Relaxed surfaces of LaTlPt (P-62m)

Miller indices refer to the conventional cell with roughly a = 7.8 Å, c = 4.1 Å. A slab's termination, or an adsorbate's site, needn't be the most stable one. Unless it was free, the lattice is the bulk crystal's, which may come from another functional.

A (11-21) slab (9 La, 9 Pt and 9 Tl atoms), relaxed in RPBE with the first 9 atoms held:
27
Lattice="9.0525 0 0 -1.7306 8.8855 0 0 0 22.8348" pbc="T T F"
Tl 0.011 0.013 10.734
Pt 1.864 2.262 10.698
La 5.193 6.302 11.229
Tl 4.637 2.813 11.4
Tl 1.875 5.09 11.4
La 7.985 3.184 11.872
La 1.599 8.446 11.872
Pt 6.39 0.431 12.137
Pt -0.799 6.355 12.137
Tl 5.365 6.511 7.51
Pt 7.099 8.615 8.003
Tl 2.657 0.523 8.234
Tl 0.005 2.708 8.234
La 3.326 4.037 8.561
La 6.137 0.756 9.038
La -0.431 6.169 9.038
Pt 6.306 4.095 9.297
Pt 2.814 6.972 9.297
Pt 3.776 4.582 13.592
Tl 1.928 2.34 13.792
La 7.115 8.634 14.001
La 5.226 1.859 14.568
Pt 8.132 2.76 14.644
Tl 6.428 5.196 14.613
La 0.826 5.485 14.568
Tl 3.871 7.303 14.613
Pt 1.155 8.509 14.644

A (11-21) slab (9 La, 9 Pt and 9 Tl atoms), relaxed in RPBE with the first 14 atoms held:
27
Lattice="9.0525 0 0 -1.7306 8.8855 0 0 0 22.8348" pbc="T T F"
Tl 5.365 6.511 6.26
Pt 7.099 8.615 6.753
Tl 2.657 0.523 6.984
Tl 0.005 2.708 6.984
La 3.326 4.037 7.311
La 6.137 0.756 7.788
La -0.431 6.169 7.788
Pt 6.306 4.095 8.047
Pt 2.814 6.972 8.047
Pt 1.864 2.262 9.448
Tl 0.011 0.013 9.484
La 5.193 6.302 9.979
Tl 4.637 2.813 10.15
Tl 1.875 5.09 10.15
La 7.998 3.199 10.49
La 1.611 8.462 10.49
Pt 6.396 0.432 10.872
Pt -0.799 6.36 10.872
Pt 3.774 4.58 12.331
Tl 1.925 2.336 12.514
La 7.119 8.64 12.733
La 5.225 1.855 13.284
Pt 8.126 2.762 13.296
Tl 6.434 5.189 13.327
La 0.822 5.483 13.284
Tl 3.864 7.307 13.327
Pt 1.158 8.504 13.296

A (11-21) slab (9 La, 9 Pt and 9 Tl atoms), relaxed in RPBE with the first 16 atoms held:
27
Lattice="9.0525 0 0 -1.7306 8.8855 0 0 0 22.8348" pbc="T T F"
Pt 8.132 2.76 6.941
Pt 1.155 8.509 6.941
La 5.226 1.859 7.017
Tl 6.428 5.196 6.972
La 0.826 5.485 7.017
Tl 3.871 7.303 6.972
La 7.115 8.634 7.584
Tl 1.928 2.34 7.792
Pt 3.776 4.582 7.993
Pt 6.39 0.431 9.448
Pt -0.799 6.355 9.448
La 7.985 3.184 9.713
La 1.599 8.446 9.713
Tl 4.637 2.813 10.185
Tl 1.875 5.09 10.185
La 5.193 6.302 10.356
Tl 0.112 0.136 10.763
Pt 1.924 2.334 10.96
Pt 6.311 4.105 12.278
Pt 2.823 6.979 12.278
La 6.16 0.758 12.519
La -0.433 6.191 12.519
La 3.341 4.054 13.048
Tl 2.676 0.523 13.37
Tl 0.001 2.726 13.37
Pt 7.103 8.62 13.491
Tl 5.379 6.528 14.061

A (11-21) slab with H added as an adsorbate (1 H, 9 La, 9 Pt and 9 Tl atoms), relaxed in RPBE with the first 14 atoms held:
28
Lattice="9.0525 0 0 -1.7306 8.8855 0 0 0 22.8348" pbc="T T F"
Tl 5.365 6.511 6.26
Pt 7.099 8.615 6.753
Tl 2.657 0.523 6.984
Tl 0.005 2.708 6.984
La 3.326 4.037 7.311
La 6.137 0.756 7.788
La -0.431 6.169 7.788
Pt 6.306 4.095 8.047
Pt 2.814 6.972 8.047
Pt 1.864 2.262 9.448
Tl 0.011 0.013 9.484
La 5.193 6.302 9.979
Tl 4.637 2.813 10.15
Tl 1.875 5.09 10.15
La 8.002 3.168 10.493
La 1.613 8.482 10.514
Pt 6.387 0.416 10.834
Pt -0.818 6.33 10.864
Pt 3.74 4.58 12.311
Tl 1.951 2.31 12.56
La 7.13 8.596 12.763
Tl 3.802 7.309 13.231
La 5.197 1.776 13.294
Pt 8.152 2.705 13.285
Tl 6.394 5.097 13.26
La 0.748 5.464 13.317
Pt 1.105 8.508 13.391
H -0.085 7.606 14.354

A (11-21) slab with H added as an adsorbate (1 H, 9 La, 9 Pt and 9 Tl atoms), relaxed in RPBE with the first 16 atoms held:
28
Lattice="9.0525 0 0 -1.7306 8.8855 0 0 0 22.8348" pbc="T T F"
Pt 8.132 2.76 6.941
Pt 1.155 8.509 6.941
La 5.226 1.859 7.017
Tl 6.428 5.196 6.972
La 0.826 5.485 7.017
Tl 3.871 7.303 6.972
La 7.115 8.634 7.584
Tl 1.928 2.34 7.792
Pt 3.776 4.582 7.993
Pt 6.39 0.431 9.448
Pt -0.799 6.355 9.448
La 7.985 3.184 9.713
La 1.599 8.446 9.713
Tl 4.637 2.813 10.185
Tl 1.875 5.09 10.185
La 5.193 6.302 10.356
Tl 0.073 0.087 10.829
Pt 1.904 2.311 10.945
Pt 6.327 4.095 12.259
Pt 2.807 6.992 12.261
La 6.174 0.768 12.517
La -0.427 6.204 12.511
La 3.339 4.058 13.044
Tl 2.706 0.541 13.332
Tl 0.008 2.776 13.338
Pt 7.101 8.648 13.614
Tl 5.361 6.506 14.019
H 7.153 8.765 15.22

A (11-21) slab with H added as an adsorbate (1 H, 9 La, 9 Pt and 9 Tl atoms), relaxed in RPBE with the first 16 atoms held:
28
Lattice="9.0525 0 0 -1.7306 8.8855 0 0 0 22.8348" pbc="T T F"
Pt 8.132 2.76 6.941
Pt 1.155 8.509 6.941
La 5.226 1.859 7.017
Tl 6.428 5.196 6.972
La 0.826 5.485 7.017
Tl 3.871 7.303 6.972
La 7.115 8.634 7.584
Tl 1.928 2.34 7.792
Pt 3.776 4.582 7.993
Pt 6.39 0.431 9.448
Pt -0.799 6.355 9.448
La 7.985 3.184 9.713
La 1.599 8.446 9.713
Tl 4.637 2.813 10.185
Tl 1.875 5.09 10.185
La 5.193 6.302 10.356
Tl 0.104 0.122 10.775
Pt 1.914 2.329 10.928
Pt 6.318 4.088 12.273
Pt 2.759 6.983 12.364
La 6.124 0.679 12.535
La -0.405 6.175 12.55
La 3.311 4.013 13.079
Tl 2.639 0.525 13.341
Tl -0.046 2.677 13.347
Pt 7.072 8.605 13.508
H 1.86 5.936 13.562
Tl 5.384 6.481 14.043
